Relaxed crystal structures

Rb2KFeF6 (Fm-3m), relaxed in PBE:
{"group": "Fm-3m", "cell": {"a": 9.04}, "sites": [["Rb", "8c", 0.25, 0.25, 0.25], ["K", "4a", 0, 0, 0], ["Fe", "4b", 0.5, 0.5, 0.5], ["F", "24e", 0.2824, 0, 0]]}

RbGd2F7 (Aem2), relaxed in PBE:
{"group": "Aem2", "cell": {"a": 5.81, "b": 19.139, "c": 5.431}, "sites": [["Rb", "4c", 0.7421, 0.25, 0.45], ["Gd", "8d", 0.2407, 0.0785, 0.4702], ["F", "8d", 0.8491, 0.0412, 0.3927], ["F", "8d", 0.0095, 0.149, 0.1906], ["F", "8d", 0.4974, 0.1391, 0.2208], ["F", "4b", 0.5, 0, 0.1629]]}

RbGd2F7 (Cmcm), relaxed in PBE:
{"group": "Cmcm", "cell": {"a": 12.875, "b": 6.995, "c": 7.166}, "sites": [["Rb", "4c", 0, 0.3337, 0.25], ["Gd", "8g", 0.1832, 0.8858, 0.25], ["F", "4c", 0, 0.892, 0.25], ["F", "8g", 0.3339, 0.0605, 0.25], ["F", "16h", 0.1636, 0.1702, 0.0657]]}

RbGd2F7 (C2/c), relaxed in PBE:
{"group": "C2/c", "cell": {"a": 12.696, "b": 7.343, "c": 7.356, "beta": 100.15}, "sites": [["Rb", "4e", 0, 0.3483, 0.25], ["Gd", "8f", 0.1836, 0.8818, 0.2879], ["F", "4e", 0, 0.8822, 0.25], ["F", "8f", 0.3277, 0.073, 0.2712], ["F", "8f", 0.1613, 0.2324, 0.0732], ["F", "8f", 0.1565, 0.1217, 0.4735]]}

RbMnFeF6 (Imma), relaxed in PBE:
{"group": "Imma", "cell": {"a": 7.493, "b": 7.516, "c": 10.544}, "sites": [["Rb", "4e", 0, 0.25, 0.6269], ["Fe", "4a", 0, 0, 0], ["Mn", "4c", 0.25, 0.25, 0.25], ["F", "4e", 0, 0.25, 0.9307], ["F", "4e", 0, 0.25, 0.3247], ["F", "16j", 0.1906, 0.0513, 0.1251]]}
